Relaxed surfaces of GdCo2Ga2 (I4/mmm)

Miller indices refer to the conventional cell with roughly a = 4.1 Å, c = 9.7 Å. A slab's termination, or an adsorbate's site, needn't be the most stable one. Unless it was free, the lattice is the bulk crystal's, which may come from another functional.

A (001) slab (24 Co, 24 Ga and 12 Gd atoms), relaxed in r2SCAN:
60
Lattice="4.0748 0 0 0 16.3432 0 0 0 30.034" pbc="T T F"
Gd 0 0.024 8.138
Gd 0 12.127 8.141
Ga 2.037 14.273 8.759
Ga 2.037 2.178 8.955
Ga 2.037 6.096 9.034
Ga 2.037 10.02 8.967
Co 2.037 0.017 10.004
Co 2.037 12.231 10.018
Co 0 14.3 10.032
Co 0 2.077 10.144
Co 0 10.202 10.106
Co 2.037 4.079 10.229
Co 0 6.144 10.206
Co 2.037 8.079 10.22
Ga 0 0 11.262
Ga 0 4.098 11.335
Ga 0 8.193 11.321
Ga 0 12.255 11.268
Gd 2.037 14.313 12.544
Gd 2.037 2.055 12.577
Gd 2.037 6.138 12.582
Gd 2.037 10.211 12.601
Ga 0 12.302 13.831
Ga 0 16.341 13.84
Ga 0 4.08 13.905
Ga 0 8.192 13.886
Co 2.037 0.005 15.009
Co 0 2.026 15.033
Co 0 6.143 15.008
Co 2.037 8.18 15.025
Co 0 10.257 14.982
Co 2.037 12.296 15.001
Co 0 14.317 15.024
Co 2.037 4.066 15.051
Ga 2.037 6.131 16.148
Ga 2.037 10.243 16.129
Ga 2.037 2.02 16.203
Ga 2.037 14.324 16.193
Gd 0 4.111 17.433
Gd 0 0.009 17.49
Gd 0 8.184 17.452
Gd 0 12.268 17.457
Ga 2.037 6.129 18.712
Ga 2.037 10.224 18.699
Ga 2.037 2.067 18.766
Ga 2.037 14.322 18.771
Co 0 6.243 19.813
Co 2.037 8.179 19.828
Co 0 10.244 19.806
Co 2.037 4.121 19.927
Co 2.037 12.246 19.89
Co 2.037 0.022 20.002
Co 0 2.091 20.015
Co 0 14.306 20.03
Ga 0 8.226 21
Ga 0 4.303 21.066
Ga 0 12.145 21.079
Ga 0 0.049 21.274
Gd 2.037 2.195 21.892
Gd 2.037 14.299 21.896

A (001) slab (12 Co, 12 Ga and 6 Gd atoms), relaxed in r2SCAN with the first 10 atoms held:
30
Lattice="4.0748 0 0 0 8.1716 0 0 0 28.7367" pbc="T T F"
Ga 2.037 2.062 12.575
Ga 2.037 6.148 12.575
Co 2.037 0.019 13.716
Co 0 2.062 13.724
Co 2.037 4.105 13.716
Co 0 6.147 13.724
Ga 0 0.018 14.865
Ga 0 4.104 14.865
Gd 2.037 2.065 16.162
Gd 2.037 6.151 16.162
Ga 0 3.934 7.666
Ga 0 8.019 7.666
Co 2.037 0.047 8.842
Co 0 1.87 8.82
Co 2.037 4.133 8.842
Co 0 5.956 8.82
Ga 2.037 2.092 9.994
Ga 2.037 6.178 9.994
Gd 0 0.007 11.278
Gd 0 4.093 11.278
Ga 0 0.034 17.43
Ga 0 4.12 17.43
Co 2.037 0.033 18.646
Co 0 2.073 18.635
Co 2.037 4.119 18.646
Co 0 6.159 18.635
Ga 2.037 2.078 19.897
Ga 2.037 6.163 19.897
Gd 0 0.052 20.618
Gd 0 4.138 20.618

A (105) slab (24 Co, 24 Ga and 12 Gd atoms, net moment 10.2 μB), relaxed in r2SCAN:
60
Lattice="8.1495 0 0 2.0374 11.3156 0 0 0 25.9624" pbc="T T F"
Ga 4.263 5.503 7.664
Gd 1.751 7.096 8.027
Co 4.188 3.332 8.557
Ga 6.182 7.132 8.602
Co 8.302 4.032 8.658
Ga 1.963 2.339 9.02
Ga 6.38 2.395 9.031
Co 2.34 4.686 9.079
Co 6.081 4.73 9.106
Ga 4.067 8.963 9.472
Gd 4.09 0.062 9.646
Ga 8.088 8.871 9.631
Gd 2.025 11.224 9.683
Co 8.108 6.338 9.819
Co 4.074 6.615 9.841
Co 2.037 8.404 10.582
Co 6.045 8.398 10.671
Ga 2.053 6.071 10.989
Ga 6.042 6.053 11.111
Gd 4.091 3.68 11.392
Ga 2.022 1.316 11.467
Ga 6.143 1.359 11.458
Gd 8.175 3.672 11.46
Co 4.058 10.242 11.478
Co 8.143 10.284 11.538
Co 4.099 0.821 12.48
Co 8.134 0.76 12.542
Ga 2.04 9.688 12.581
Ga 6.091 9.758 12.567
Gd 8.155 7.394 12.876
Gd 4.069 7.348 13.087
Co 2.053 2.667 13.421
Ga 6.133 4.984 13.395
Ga 2.035 5.054 13.382
Co 6.088 2.606 13.482
Co 4.081 4.458 14.425
Ga 4.044 2.068 14.505
Ga 8.165 2.111 14.496
Co 8.166 4.5 14.485
Gd 4.049 11.07 14.502
Gd 8.133 11.062 14.57
Ga 6.182 8.689 14.851
Ga 2.022 8.671 14.973
Co 6.179 6.344 15.291
Co 2.038 6.338 15.38
Co 8.151 8.127 16.122
Co 4.117 8.404 16.143
Gd 6.097 3.365 16.316
Gd 2.05 3.518 16.279
Ga 4.136 5.871 16.332
Ga 8.158 5.779 16.49
Ga 3.807 1.032 16.932
Ga 8.224 1.087 16.943
Co 6.143 10.012 16.857
Co 9.884 10.056 16.884
Co 3.923 10.71 17.305
Co 5.999 0.095 17.406
Ga 6.042 7.61 17.361
Gd 2.324 7.646 17.936
Ga 7.962 9.239 18.299

A (103) slab (12 Co, 12 Ga and 6 Gd atoms), relaxed in r2SCAN:
30
Lattice="4.0748 0 0 -2.0374 7.843 0 0 0 29.3817" pbc="T T F"
Ga 2.037 4.876 7.724
Co 2.037 7.087 8.339
Ga 2.037 0.478 8.439
Gd 0 2.787 8.517
Co 0 5.913 8.802
Co 2.037 4.432 10.072
Ga 2.037 2.087 10.6
Gd 2.037 7.602 11.038
Ga 0 5.129 11.057
Co 0 2.81 11.505
Co 2.037 1.213 12.782
Ga 0 6.726 13.154
Gd 2.037 4.343 13.366
Ga 0 1.94 13.707
Co 2.037 7.468 14.056
Co 0 5.877 15.325
Ga 0 3.563 15.674
Gd 2.037 1.16 16.014
Ga 2.037 6.62 16.227
Co 2.037 4.29 16.598
Co 0 2.694 17.877
Ga 0 0.375 18.325
Gd 0 5.744 18.344
Ga 2.037 3.417 18.781
Co 2.037 1.073 19.31
Co 2.037 7.431 20.579
Gd 0 2.715 20.863
Ga 2.037 5.024 20.941
Co 0 6.257 21.044
Ga 2.037 0.626 21.656

A (114) slab (24 Co, 24 Ga and 12 Gd atoms), relaxed in r2SCAN:
60
Lattice="8.1033 0 0 3.9644 10.7731 0 0 0 26.5647" pbc="T T F"
Ga 4.578 2.263 8.522
Gd 7.937 3.304 8.545
Ga 10.612 7.65 8.522
Gd 5.868 8.691 8.545
Ga 3.078 4.578 8.93
Ga 9.112 9.965 8.93
Co 2.139 2.501 9.128
Co 8.173 7.887 9.128
Ga 0.754 0.588 9.162
Ga 6.788 5.974 9.162
Co 6.408 1.022 9.511
Co 4.339 6.409 9.511
Co 5.396 4.216 9.834
Co 11.43 9.603 9.834
Gd 3.218 1.083 10.899
Gd 9.252 6.469 10.899
Co 8.261 1.615 11.229
Ga 1.487 3.558 11.242
Co 7.271 4.318 11.186
Co 6.191 7.001 11.229
Ga 7.521 8.944 11.242
Co 5.202 9.704 11.186
Ga 5.979 2.342 11.408
Ga 3.909 7.728 11.408
Gd 4.21 4.73 12.46
Gd 10.244 10.117 12.46
Ga 1.068 0.382 13.063
Ga 7.102 5.768 13.063
Co 9.386 4.942 13.237
Co 7.316 10.328 13.237
Co 2.212 2.541 13.327
Co 8.246 7.927 13.327
Ga 4.496 1.714 13.502
Ga 10.53 7.101 13.502
Gd 7.388 2.752 14.104
Gd 5.319 8.139 14.104
Ga 5.619 5.141 15.157
Ga 11.653 10.528 15.157
Co 5.407 0.481 15.336
Ga 2.007 3.925 15.323
Co 3.337 5.868 15.336
Ga 8.041 9.312 15.323
Co 4.327 3.165 15.378
Co 10.361 8.552 15.378
Gd 2.346 1.014 15.665
Gd 8.38 6.4 15.665
Co 6.202 3.267 16.731
Co 4.133 8.653 16.731
Co 7.259 1.074 17.053
Co 5.19 6.46 17.053
Ga 4.81 1.509 17.403
Co 9.459 4.982 17.437
Ga 2.741 6.895 17.403
Co 7.389 10.369 17.437
Ga 8.52 2.905 17.634
Ga 6.451 8.291 17.634
Gd 3.661 4.178 18.02
Ga 7.02 5.219 18.042
Gd 9.695 9.565 18.02
Ga 4.951 10.606 18.042
